Relaxed point defects in InSc3N4 (Pm-3m)

Each is one defect in a periodic cell, named by the atoms that it adds and removes. Nearby atoms may have rearranged, and its site needn't be the most stable one. Unless it was free, the lattice is the bulk crystal's, which may come from another functional.

One interstitial H atom (HIn4N16Sc12), relaxed in r2SCAN with the lattice free:
33
Lattice="-4.5361 -4.5369 -4.5369 -4.553 -4.5684 4.5853 -4.5699 4.5538 4.5538" pbc="T T T"
N -9.082 -6.82 0.033
Sc -6.854 -6.658 -0.025
In -4.548 -4.555 0.037
N -6.823 -4.527 0.015
N -9.097 -2.261 0.022
Sc -6.825 -2.307 0.019
N -4.548 -2.278 0.013
Sc -9.079 -6.838 2.314
N -6.829 -6.844 2.308
N -9.101 -4.554 2.305
Sc -6.811 -4.55 2.318
Sc -9.112 -2.282 2.311
N -6.836 -2.285 2.322
Sc -4.559 -2.272 2.284
N -2.283 -2.261 2.281
N -9.098 0.003 2.3
N -4.591 -0.003 2.263
Sc -2.276 0.018 2.258
Sc -6.871 -0.054 2.463
N -11.391 -4.606 4.546
In -9.007 -4.598 4.554
N -6.803 -4.564 4.588
In -4.562 -4.567 4.585
N -9.144 -2.304 4.58
Sc -6.829 -2.309 4.602
N -6.84 -0.015 4.593
In -4.565 0.007 4.565
Sc -6.828 2.289 4.571
H -11.008 -3.937 5.215
Sc -9.141 -2.305 6.847
Sc -6.842 -0.011 6.813
N -6.84 -2.292 6.86
N -9.114 -0.008 6.859
